Relaxed structures from a DFT study of B on C's site next to O on C's site in SiC (P63mc)

They can include metastable forms and reference structures, such as a clean host or a free molecule. Learned potentials proposed many of the starting structures, and made any amorphous part.

A periodic cell (BC198OSi200, net moment 1 μB), relaxed in DD-r2SCAN (15.1% exact exchange):
400
Lattice="15.3472 0 0 -7.6736 13.2911 0 0 0 20.0951" pbc="T T T"
Si 1.53 2.653 0.001
Si 13.808 2.657 -0.002
Si -0.006 5.314 -0.001
Si 12.274 5.314 -0.002
Si -1.542 7.974 0.001
Si 10.736 7.974 0.003
Si -3.079 10.633 0.008
Si 9.186 10.62 0.013
Si -4.609 13.284 0.008
Si -1.54 13.289 0
Si 7.669 13.286 0.003
C -0.016 0.025 1.888
C 3.08 0.024 1.89
C 6.139 0.001 1.885
C 9.206 0 1.882
C 1.531 2.658 1.887
C 4.605 2.66 1.882
C 7.672 2.657 1.882
C 10.741 2.657 1.883
C 13.805 2.663 1.883
C -0.006 5.314 1.884
C 3.061 5.31 1.883
C 6.125 5.299 1.878
C 9.202 5.317 1.884
C 12.278 5.309 1.883
C 7.634 7.934 1.885
C 10.756 7.949 1.888
C -1.538 7.972 1.887
C 1.525 7.971 1.883
C 4.585 7.964 1.882
C -3.045 10.631 1.89
C 0.001 10.633 1.882
C 3.046 10.631 1.878
C 6.083 10.62 1.885
C 4.601 13.287 1.884
B 9.177 10.615 1.964
Si 7.597 9.703 2.444
Si -0.011 1.778 2.511
Si 3.074 1.778 2.513
Si 6.137 1.772 2.51
Si 9.207 1.772 2.509
Si 12.277 1.771 2.507
Si -1.54 4.428 2.511
Si 1.527 4.426 2.511
Si 4.595 4.421 2.509
Si 7.668 4.428 2.507
Si 10.741 4.431 2.507
Si -3.07 7.077 2.511
Si -0.009 7.085 2.511
Si 3.052 7.079 2.508
Si 6.109 7.058 2.5
Si 9.205 7.096 2.496
Si -4.577 9.731 2.532
Si -1.528 9.749 2.513
Si 1.521 9.745 2.509
Si 4.562 9.737 2.5
Si -6.14 12.438 2.532
Si -3.073 12.404 2.514
Si -0.002 12.405 2.51
Si 3.064 12.403 2.507
Si 6.143 12.4 2.496
O 7.258 9.507 4.275
C -0.005 1.77 4.405
C 3.081 1.793 4.406
C 6.144 1.778 4.403
C 9.211 1.774 4.401
C 12.283 1.763 4.4
C -1.541 4.428 4.403
C 1.526 4.426 4.403
C 4.595 4.426 4.401
C 7.67 4.436 4.4
C 10.737 4.44 4.4
C -3.075 7.086 4.405
C -0.008 7.084 4.403
C 3.05 7.078 4.4
C 6.101 7.055 4.397
C 9.184 7.137 4.392
C -4.525 9.739 4.433
C -1.512 9.747 4.406
C 1.525 9.742 4.401
C 4.555 9.732 4.397
C -3.056 12.413 4.41
C 0.007 12.407 4.403
C 3.072 12.401 4.4
C 6.168 12.361 4.392
C -6.106 12.478 4.433
Si 0.014 0.002 5.034
Si 3.099 0.033 5.041
Si 6.148 0.006 5.025
Si 9.212 0.003 5.022
Si -1.534 2.657 5.024
Si 1.535 2.656 5.024
Si 4.608 2.663 5.026
Si 7.677 2.661 5.022
Si 10.744 2.659 5.021
Si -3.07 5.319 5.024
Si -0.006 5.314 5.023
Si 3.059 5.308 5.023
Si 6.123 5.294 5.024
Si 9.2 5.329 5.018
Si 7.612 7.907 5.012
Si -4.596 7.987 5.034
Si -1.537 7.977 5.024
Si 1.521 7.971 5.023
Si 4.572 7.957 5.022
Si -3.027 10.643 5.041
Si 0.006 10.635 5.026
Si 3.042 10.631 5.024
Si 6.049 10.614 5.012
Si 4.611 13.278 5.018
Si -5.922 10.759 5.099
C 0.003 0.001 6.913
C 3.088 0.015 6.925
C 6.149 0.007 6.913
C 9.215 0.003 6.907
C -1.534 2.658 6.908
C 1.536 2.658 6.91
C 4.611 2.665 6.912
C 7.678 2.664 6.907
C 10.747 2.661 6.905
C -3.07 5.318 6.908
C -0.002 5.316 6.908
C 3.067 5.315 6.907
C 6.138 5.319 6.906
C 9.209 5.327 6.901
C -4.603 7.978 6.913
C -1.535 7.977 6.91
C 1.531 7.974 6.907
C 4.598 7.972 6.905
C 7.668 8.002 6.872
C -3.048 10.643 6.925
C 0.009 10.637 6.912
C 3.071 10.632 6.906
C 6.159 10.615 6.872
C 4.613 13.287 6.901
C -6.104 10.654 6.951
Si 1.543 0.889 7.542
Si 4.618 0.896 7.547
Si 7.681 0.891 7.538
Si 10.748 0.887 7.533
Si 13.817 0.888 7.538
Si 0.001 3.544 7.537
Si 3.071 3.544 7.538
Si 6.144 3.547 7.54
Si 9.211 3.549 7.533
Si 12.28 3.547 7.536
Si -1.535 6.205 7.537
Si 1.532 6.202 7.537
Si 4.6 6.199 7.536
Si 7.673 6.208 7.524
Si 10.746 6.207 7.538
Si -3.063 8.868 7.542
Si 0 8.864 7.538
Si 3.064 8.859 7.536
Si 6.13 8.856 7.534
Si 9.217 8.873 7.531
Si -1.52 11.527 7.547
Si 1.539 11.523 7.54
Si 4.608 11.517 7.524
Si 7.688 11.522 7.531
Si -4.573 11.538 7.562
C 1.539 0.887 9.431
C 4.613 0.893 9.435
C 7.68 0.891 9.428
C 10.748 0.887 9.423
C 13.815 0.888 9.426
C 0.002 3.545 9.427
C 3.072 3.545 9.428
C 6.143 3.549 9.428
C 9.211 3.549 9.423
C 12.28 3.546 9.426
C -1.534 6.205 9.427
C 1.535 6.203 9.426
C 4.604 6.203 9.424
C 7.675 6.212 9.414
C 10.745 6.205 9.426
C -3.067 8.865 9.431
C 0.001 8.863 9.428
C 3.069 8.861 9.424
C 6.14 8.862 9.418
C 9.208 8.864 9.42
C -4.588 11.529 9.446
C -1.525 11.525 9.435
C 1.54 11.522 9.428
C 4.613 11.516 9.414
C 7.675 11.519 9.42
Si 0.003 0.001 10.047
Si 9.213 0.003 10.048
Si 12.282 0.001 10.043
Si -1.533 2.66 10.048
Si 1.536 2.66 10.05
Si 7.678 2.662 10.048
Si 10.746 2.66 10.045
Si -3.068 5.318 10.048
Si 0 5.317 10.048
Si 3.069 5.317 10.048
Si 6.14 5.321 10.044
Si 9.21 5.321 10.043
Si -4.602 7.978 10.047
Si -1.533 7.977 10.05
Si 1.534 7.975 10.048
Si 4.603 7.975 10.045
Si 7.676 7.98 10.045
Si -6.132 10.638 10.045
Si 3.073 10.633 10.044
Si 6.144 10.634 10.045
Si 3.078 0.007 10.058
Si 6.146 0.005 10.054
Si 4.608 2.663 10.052
Si -3.06 10.637 10.058
Si 0.005 10.635 10.052
C 0.001 0 11.93
C 3.072 0.004 11.938
C 6.142 0.002 11.936
C 9.21 0.001 11.931
C 12.279 -0.001 11.927
C -1.534 2.659 11.93
C 1.535 2.66 11.932
C 4.606 2.661 11.934
C 7.675 2.66 11.931
C 10.743 2.659 11.929
C -3.07 5.317 11.93
C 0 5.317 11.931
C 3.069 5.317 11.931
C 6.14 5.319 11.927
C 9.207 5.319 11.927
C -4.604 7.977 11.93
C -1.534 7.976 11.932
C 1.535 7.975 11.931
C 4.604 7.975 11.928
C 7.673 7.977 11.927
C -6.137 10.634 11.929
C -3.065 10.634 11.938
C 0.003 10.634 11.934
C 3.072 10.634 11.927
C 6.14 10.633 11.927
Si 0 1.773 12.56
Si 3.07 1.775 12.564
Si 6.14 1.774 12.562
Si 9.209 1.773 12.56
Si 12.278 1.772 12.558
Si -1.535 4.431 12.56
Si 1.534 4.431 12.561
Si 4.605 4.432 12.56
Si 7.674 4.432 12.559
Si 10.743 4.432 12.558
Si -3.069 7.09 12.56
Si 0 7.089 12.561
Si 3.069 7.089 12.559
Si 6.139 7.09 12.558
Si 9.208 7.09 12.558
Si -4.603 9.749 12.561
Si -1.532 9.747 12.564
Si 1.536 9.747 12.56
Si 4.605 9.747 12.558
Si 7.675 9.748 12.558
Si -6.137 12.406 12.561
Si -3.067 12.407 12.565
Si 0.002 12.406 12.562
Si 3.07 12.405 12.559
Si 6.14 12.405 12.558
C -0.001 1.772 14.448
C 9.207 1.772 14.449
C 12.276 1.771 14.447
C -1.537 4.43 14.449
C 4.603 4.431 14.449
C 7.672 4.431 14.448
C 10.741 4.43 14.448
C -3.071 7.088 14.448
C 3.067 7.088 14.448
C 6.136 7.088 14.446
C 9.206 7.089 14.447
C -4.606 9.747 14.449
C 1.534 9.746 14.449
C 4.602 9.746 14.446
C 7.672 9.746 14.446
C -6.14 12.405 14.449
C 3.068 12.404 14.448
C 6.137 12.404 14.447
C 3.068 1.773 14.452
C 6.138 1.773 14.451
C 1.533 4.43 14.45
C -0.002 7.088 14.45
C -1.535 9.746 14.452
C -3.07 12.405 14.453
C -0.001 12.405 14.451
Si -0.001 0 15.07
Si 3.067 0 15.074
Si 6.138 0 15.073
Si 9.207 0 15.071
Si 12.277 -0.001 15.07
Si 1.533 2.657 15.072
Si 4.602 2.658 15.072
Si 7.672 2.658 15.071
Si 10.742 2.658 15.07
Si 13.811 2.658 15.07
Si -0.002 5.316 15.072
Si 3.067 5.316 15.071
Si 6.137 5.316 15.069
Si 9.207 5.317 15.07
Si 12.276 5.317 15.07
Si -4.605 7.975 15.07
Si -1.537 7.974 15.072
Si 1.532 7.974 15.071
Si 4.602 7.974 15.069
Si 7.671 7.974 15.068
Si -3.071 10.632 15.074
Si -0.002 10.632 15.072
Si 3.068 10.632 15.069
Si 6.136 10.632 15.068
Si 9.206 10.632 15.073
C 7.667 7.971 16.949
C 6.132 10.63 16.949
C 6.136 -0.001 16.955
C 9.206 0 16.954
C 12.275 -0.001 16.953
C 15.344 0 16.95
C 1.531 2.656 16.956
C 4.601 2.656 16.955
C 7.671 2.657 16.954
C 10.74 2.657 16.953
C 13.809 2.657 16.954
C -0.004 5.315 16.955
C 3.065 5.314 16.954
C 6.135 5.314 16.953
C 9.205 5.315 16.953
C 12.275 5.315 16.954
C -1.539 7.973 16.956
C 1.53 7.973 16.954
C 4.599 7.972 16.952
C 10.741 7.972 16.95
C -3.074 10.631 16.955
C -0.004 10.632 16.955
C 3.065 10.631 16.952
C 9.203 10.63 16.954
C -4.608 13.289 16.955
Si 1.531 0.882 17.586
Si 4.599 0.883 17.585
Si 7.67 0.885 17.583
Si 10.74 0.885 17.582
Si 13.81 0.885 17.583
Si -0.003 3.542 17.584
Si 3.065 3.541 17.584
Si 6.135 3.541 17.581
Si 9.206 3.544 17.582
Si 12.275 3.543 17.582
Si -1.539 6.202 17.584
Si 1.53 6.201 17.583
Si 4.599 6.2 17.581
Si 7.669 6.2 17.58
Si 10.74 6.202 17.583
Si -3.075 8.86 17.586
Si -0.005 8.86 17.584
Si 3.064 8.859 17.581
Si 6.134 8.859 17.578
Si 9.204 8.855 17.58
Si -4.61 11.516 17.589
Si -1.54 11.517 17.585
Si 1.53 11.518 17.581
Si 4.599 11.517 17.58
Si 7.665 11.519 17.58
C 1.53 0.882 19.476
C 4.599 0.883 19.474
C 7.67 0.885 19.473
C 10.739 0.885 19.473
C 13.807 0.886 19.473
C -0.004 3.542 19.474
C 3.065 3.54 19.474
C 6.134 3.539 19.47
C 9.205 3.542 19.473
C 12.274 3.543 19.472
C -1.539 6.201 19.474
C 1.529 6.2 19.473
C 4.597 6.198 19.471
C 7.665 6.194 19.47
C 10.74 6.199 19.473
C 9.199 8.842 19.458
C -3.076 8.86 19.476
C -0.006 8.86 19.474
C 3.061 8.858 19.471
C 6.129 8.856 19.47
C -4.611 11.515 19.473
C -1.541 11.518 19.474
C 1.527 11.519 19.47
C 4.592 11.517 19.47
C 7.652 11.521 19.458
Si 9.204 -0.001 20.092
Si 4.6 2.653 20.093
Si 7.67 2.656 20.092
Si 10.74 2.657 20.092
Si 3.062 5.311 20.093
Si 6.131 5.308 20.089
Si 9.205 5.315 20.091
Si 1.526 7.972 20.093
Si 4.594 7.97 20.089
Si 7.666 7.966 20.083
Si -0.007 10.633 20.093
Si 3.058 10.632 20.089
Si 6.127 10.631 20.083
Si 4.601 13.29 20.091

A periodic cell (BC198OSi200, charge -1), relaxed in DD-r2SCAN (15.1% exact exchange):
400
Lattice="15.3472 0 0 -7.6736 13.2911 0 0 0 20.0951" pbc="T T T"
Si 0.01 0.004 0.004
Si 3.09 0.028 0.008
Si -1.525 2.661 0.004
Si 1.549 2.658 0.022
Si -0.005 5.32 0.005
Si 3.085 5.311 0.028
Si 9.2 5.315 0.003
Si 12.274 5.32 0
Si -1.539 7.976 0
Si 1.539 7.964 0.004
Si 4.604 7.96 0.008
Si 7.668 7.962 0.008
Si 10.737 7.976 0.002
Si -6.134 10.641 0.005
Si -3.069 10.638 -0.001
Si 3.076 10.624 0.001
Si 6.143 10.627 0.003
Si 4.614 13.288 0.001
O 5.105 2.287 1.437
C 0.007 0.014 1.887
C 3.115 0.132 1.9
C 7.767 2.617 1.863
C 1.469 2.695 1.893
C 10.767 2.655 1.881
C 13.801 2.665 1.887
B 6.023 5.184 1.909
C -0.051 5.339 1.887
C 9.213 5.309 1.885
C 12.263 5.323 1.884
C 2.969 5.357 1.899
C -1.552 7.989 1.884
C 1.519 7.983 1.887
C 4.582 7.988 1.89
C 7.663 7.975 1.889
C 10.731 7.983 1.886
C 0.011 10.613 1.88
C 3.074 10.63 1.885
C 6.142 10.634 1.886
C -6.128 10.668 1.888
C -3.076 10.656 1.883
C -1.479 13.225 1.868
C 1.563 13.269 1.88
C 4.617 13.289 1.885
Si 6.287 1.691 2.425
Si 9.256 1.75 2.506
Si -0.018 1.783 2.518
Si 12.285 1.772 2.512
Si -1.56 4.439 2.514
Si 7.666 4.395 2.516
Si 10.735 4.432 2.51
Si 1.471 4.465 2.517
Si 6.1 7.045 2.519
Si -3.084 7.096 2.51
Si -0.019 7.104 2.513
Si 3.051 7.1 2.521
Si 9.191 7.081 2.51
Si 1.538 9.741 2.511
Si 4.604 9.742 2.512
Si 7.678 9.75 2.511
Si -4.607 9.76 2.509
Si -1.542 9.759 2.509
Si -3.062 12.442 2.508
Si 0.034 12.37 2.507
Si 3.087 12.394 2.51
Si 6.152 12.404 2.513
Si -6.106 12.465 2.513
Si 3.053 2.002 2.61
Si 4.373 4.341 2.628
C 6.108 1.793 4.325
C -0.015 1.779 4.411
C 9.208 1.767 4.399
C 12.272 1.773 4.404
C -1.549 4.436 4.407
C 1.51 4.441 4.415
C 7.677 4.423 4.424
C 10.737 4.431 4.403
C -3.079 7.094 4.403
C -0.012 7.098 4.407
C 3.056 7.099 4.416
C 6.129 7.104 4.427
C 9.199 7.088 4.405
C -4.608 9.753 4.401
C -1.541 9.756 4.402
C 1.53 9.753 4.405
C 4.602 9.75 4.406
C 7.673 9.752 4.404
C -6.139 12.416 4.405
C -3.078 12.417 4.401
C 0 12.409 4.399
C 3.072 12.404 4.403
C 6.14 12.407 4.405
C 3.033 1.779 4.474
C 4.555 4.451 4.503
Si -0.002 0.007 5.024
Si 3.058 0.009 5.036
Si 6.129 0.014 4.998
Si 9.21 0 5.021
Si 12.278 0.001 5.022
Si 1.509 2.672 5.049
Si 4.578 2.674 5.036
Si 7.664 2.663 5.004
Si 10.737 2.66 5.021
Si 13.801 2.664 5.027
Si -0.017 5.325 5.03
Si 6.126 5.322 5.018
Si 9.198 5.314 5.025
Si 12.265 5.321 5.024
Si -1.545 7.982 5.022
Si 1.526 7.982 5.028
Si 4.599 7.977 5.03
Si 7.662 7.977 5.023
Si 10.731 7.978 5.02
Si -6.143 10.64 5.018
Si -3.076 10.643 5.019
Si -0.004 10.638 5.022
Si 3.069 10.633 5.023
Si 6.137 10.633 5.022
Si 3.04 5.333 5.06
C -0.003 0.004 6.911
C 3.066 0 6.921
C 6.135 0.01 6.892
C 9.207 0 6.906
C 12.276 0.002 6.908
C 1.52 2.668 6.929
C 4.605 2.654 6.923
C 7.664 2.652 6.897
C 10.738 2.66 6.907
C 13.805 2.663 6.913
C -0.013 5.324 6.917
C 3.047 5.328 6.939
C 6.136 5.32 6.917
C 9.205 5.32 6.913
C 12.269 5.321 6.91
C -1.543 7.981 6.909
C 1.525 7.98 6.915
C 4.596 7.979 6.918
C 7.671 7.979 6.912
C 10.737 7.979 6.907
C -6.142 10.638 6.907
C -3.075 10.639 6.906
C -0.005 10.637 6.907
C 3.066 10.634 6.91
C 6.136 10.635 6.909
Si 1.531 0.891 7.541
Si 4.602 0.888 7.539
Si 7.67 0.888 7.529
Si 10.74 0.888 7.533
Si 13.809 0.89 7.537
Si 3.064 3.549 7.543
Si 6.136 3.548 7.536
Si 9.2 3.545 7.528
Si 12.27 3.549 7.536
Si -0.011 3.553 7.547
Si -1.545 6.208 7.539
Si 4.599 6.204 7.541
Si 7.667 6.205 7.537
Si 10.736 6.207 7.536
Si -3.076 8.866 7.533
Si -0.008 8.866 7.537
Si 3.063 8.862 7.54
Si 6.134 8.861 7.537
Si 9.203 8.864 7.535
Si -4.609 11.522 7.539
Si -1.539 11.526 7.526
Si 1.532 11.52 7.534
Si 4.602 11.52 7.535
Si 7.67 11.522 7.535
Si 1.52 6.21 7.552
C 1.532 0.888 9.431
C 4.604 0.884 9.43
C 7.672 0.885 9.422
C 10.742 0.887 9.424
C 13.811 0.889 9.428
C -0.006 3.549 9.435
C 3.067 3.545 9.433
C 6.139 3.545 9.428
C 9.205 3.544 9.421
C 12.274 3.547 9.428
C -1.54 6.206 9.43
C 1.526 6.207 9.439
C 4.601 6.204 9.432
C 7.672 6.205 9.429
C 10.741 6.205 9.428
C -3.073 8.863 9.425
C -0.005 8.863 9.428
C 3.065 8.862 9.431
C 6.136 8.862 9.429
C 9.206 8.863 9.427
C -4.607 11.519 9.429
C -1.537 11.522 9.42
C 1.533 11.519 9.425
C 4.602 11.52 9.427
C 7.672 11.521 9.427
Si -0.002 0.002 10.048
Si 3.068 0 10.047
Si 6.138 0 10.044
Si 9.207 0 10.042
Si 12.277 0.001 10.046
Si 1.532 2.661 10.05
Si 4.604 2.659 10.046
Si 7.672 2.658 10.043
Si 10.74 2.659 10.043
Si 3.066 5.319 10.049
Si 6.138 5.318 10.046
Si 9.206 5.318 10.044
Si 12.274 5.319 10.048
Si -4.607 7.977 10.046
Si -1.539 7.977 10.048
Si 4.601 7.976 10.048
Si 7.672 7.976 10.046
Si -3.071 10.634 10.044
Si -0.003 10.635 10.043
Si 3.067 10.633 10.047
Si 6.137 10.634 10.047
Si 9.206 10.633 10.047
Si 13.809 2.66 10.05
Si -0.006 5.32 10.054
Si 1.53 7.978 10.052
C -0.001 0.001 11.932
C 3.069 -0.001 11.93
C 12.279 0 11.93
C -1.534 2.658 11.934
C 1.534 2.659 11.933
C 4.605 2.657 11.929
C 7.676 2.656 11.926
C 10.745 2.658 11.927
C -3.07 5.317 11.932
C -0.002 5.317 11.937
C 3.068 5.316 11.933
C 6.139 5.316 11.929
C 9.21 5.316 11.928
C -4.604 7.975 11.931
C -1.536 7.975 11.932
C 1.534 7.975 11.935
C 4.603 7.975 11.932
C 7.674 7.976 11.93
C -6.139 10.632 11.93
C -3.069 10.632 11.929
C 0 10.631 11.928
C 3.07 10.632 11.931
C 6.139 10.633 11.931
C -1.532 13.289 11.927
C 1.537 13.289 11.925
Si 0.002 1.772 12.563
Si 3.069 1.772 12.557
Si 6.141 1.771 12.553
Si 9.213 1.77 12.552
Si 12.279 1.771 12.559
Si -1.536 4.43 12.563
Si 1.534 4.43 12.563
Si 4.604 4.43 12.557
Si 7.675 4.43 12.554
Si 10.743 4.429 12.558
Si -3.07 7.089 12.561
Si -0.001 7.089 12.563
Si 3.07 7.087 12.563
Si 6.14 7.089 12.557
Si 9.208 7.088 12.558
Si -4.604 9.747 12.559
Si -1.534 9.747 12.559
Si 1.536 9.746 12.56
Si 4.605 9.746 12.56
Si 7.674 9.747 12.56
Si -6.14 12.404 12.558
Si -3.068 12.404 12.555
Si 0.004 12.403 12.553
Si 3.072 12.404 12.557
Si 6.14 12.404 12.561
C 3.071 1.769 14.444
C 6.145 1.768 14.44
C 9.219 1.766 14.437
C 12.284 1.77 14.448
C 4.607 4.428 14.444
C 7.678 4.428 14.44
C 10.746 4.428 14.446
C -3.069 7.088 14.45
C 6.142 7.09 14.442
C 9.21 7.088 14.447
C -4.603 9.746 14.448
C -1.532 9.745 14.448
C 1.54 9.742 14.449
C 4.608 9.745 14.448
C 7.676 9.746 14.449
C -6.139 12.401 14.444
C -3.066 12.402 14.443
C 0.009 12.399 14.44
C 3.076 12.401 14.447
C 0.006 1.772 14.454
C -1.533 4.429 14.452
C 1.536 4.428 14.452
C 0.001 7.087 14.452
C 3.072 7.083 14.453
C 6.143 12.403 14.45
Si -1.53 2.657 15.074
Si 1.542 2.658 15.077
Si 4.608 2.655 15.059
Si 7.686 2.652 15.052
Si 10.75 2.655 15.067
Si -3.068 5.315 15.072
Si 0.002 5.315 15.074
Si 3.072 5.309 15.075
Si 6.143 5.318 15.06
Si 9.211 5.314 15.067
Si -4.604 7.974 15.072
Si -1.534 7.973 15.072
Si 1.539 7.97 15.074
Si 4.608 7.973 15.07
Si 7.675 7.974 15.07
Si -6.137 10.631 15.073
Si -3.068 10.631 15.069
Si 0.006 10.628 15.067
Si 3.075 10.629 15.071
Si 6.142 10.631 15.073
Si -7.669 13.289 15.073
Si -4.605 13.286 15.06
Si -1.524 13.284 15.055
Si 1.543 13.287 15.065
Si 4.61 13.289 15.071
C 4.617 2.646 16.937
C 7.698 2.647 16.924
C 10.755 2.654 16.949
C 6.144 5.319 16.932
C 9.213 5.314 16.946
C 4.608 7.972 16.948
C 0.009 10.624 16.949
C -4.607 13.284 16.935
C -1.517 13.276 16.93
C 1.547 13.284 16.947
C 0.007 -0.001 16.957
C -1.525 2.657 16.956
C 1.549 2.659 16.966
C -3.067 5.316 16.954
C 0.002 5.314 16.956
C 3.073 5.302 16.959
C -4.604 7.974 16.955
C -1.534 7.973 16.954
C 1.54 7.966 16.955
C 7.676 7.974 16.951
C -6.135 10.632 16.957
C -3.068 10.631 16.952
C 3.076 10.627 16.953
C 6.144 10.63 16.956
C 4.613 13.288 16.954
Si 4.615 0.856 17.537
Si 6.17 3.541 17.532
Si 1.543 0.885 17.587
Si 7.686 0.879 17.568
Si 10.752 0.883 17.581
Si 13.82 0.885 17.586
Si 0.009 3.544 17.59
Si 3.093 3.533 17.6
Si 9.222 3.543 17.573
Si 12.286 3.544 17.583
Si -1.534 6.201 17.585
Si 1.54 6.194 17.591
Si 4.604 6.199 17.58
Si 7.677 6.2 17.581
Si 10.743 6.201 17.585
Si -3.07 8.86 17.585
Si 0.005 8.852 17.583
Si 3.075 8.854 17.586
Si 6.141 8.855 17.587
Si 9.207 8.86 17.589
Si -4.602 11.521 17.587
Si -1.525 11.507 17.574
Si 1.543 11.512 17.581
Si 4.61 11.515 17.586
Si 7.678 11.518 17.588
C 4.628 0.832 19.395
C 6.198 3.53 19.379
C 4.593 6.2 19.45
C 1.544 0.892 19.477
C 7.692 0.873 19.458
C 10.755 0.883 19.471
C 13.821 0.888 19.475
C 0.016 3.547 19.478
C 3.134 3.509 19.529
C 9.234 3.543 19.459
C 12.291 3.546 19.471
C -1.538 6.205 19.472
C 1.539 6.186 19.477
C 7.675 6.199 19.458
C 10.741 6.204 19.473
C 0.004 8.848 19.47
C -3.073 8.864 19.474
C 3.071 8.854 19.473
C 6.138 8.856 19.476
C 9.205 8.865 19.478
C -4.601 11.534 19.482
C -1.521 11.496 19.46
C 1.543 11.509 19.469
C 4.61 11.516 19.474
C 7.676 11.522 19.476
Si 4.733 2.587 19.947
Si 7.709 2.653 20.073
Si 10.758 2.657 20.092
Si 6.125 5.286 20.085
Si 0.01 10.618 20.091
Si -1.511 13.261 20.071
Si 1.55 13.28 20.091
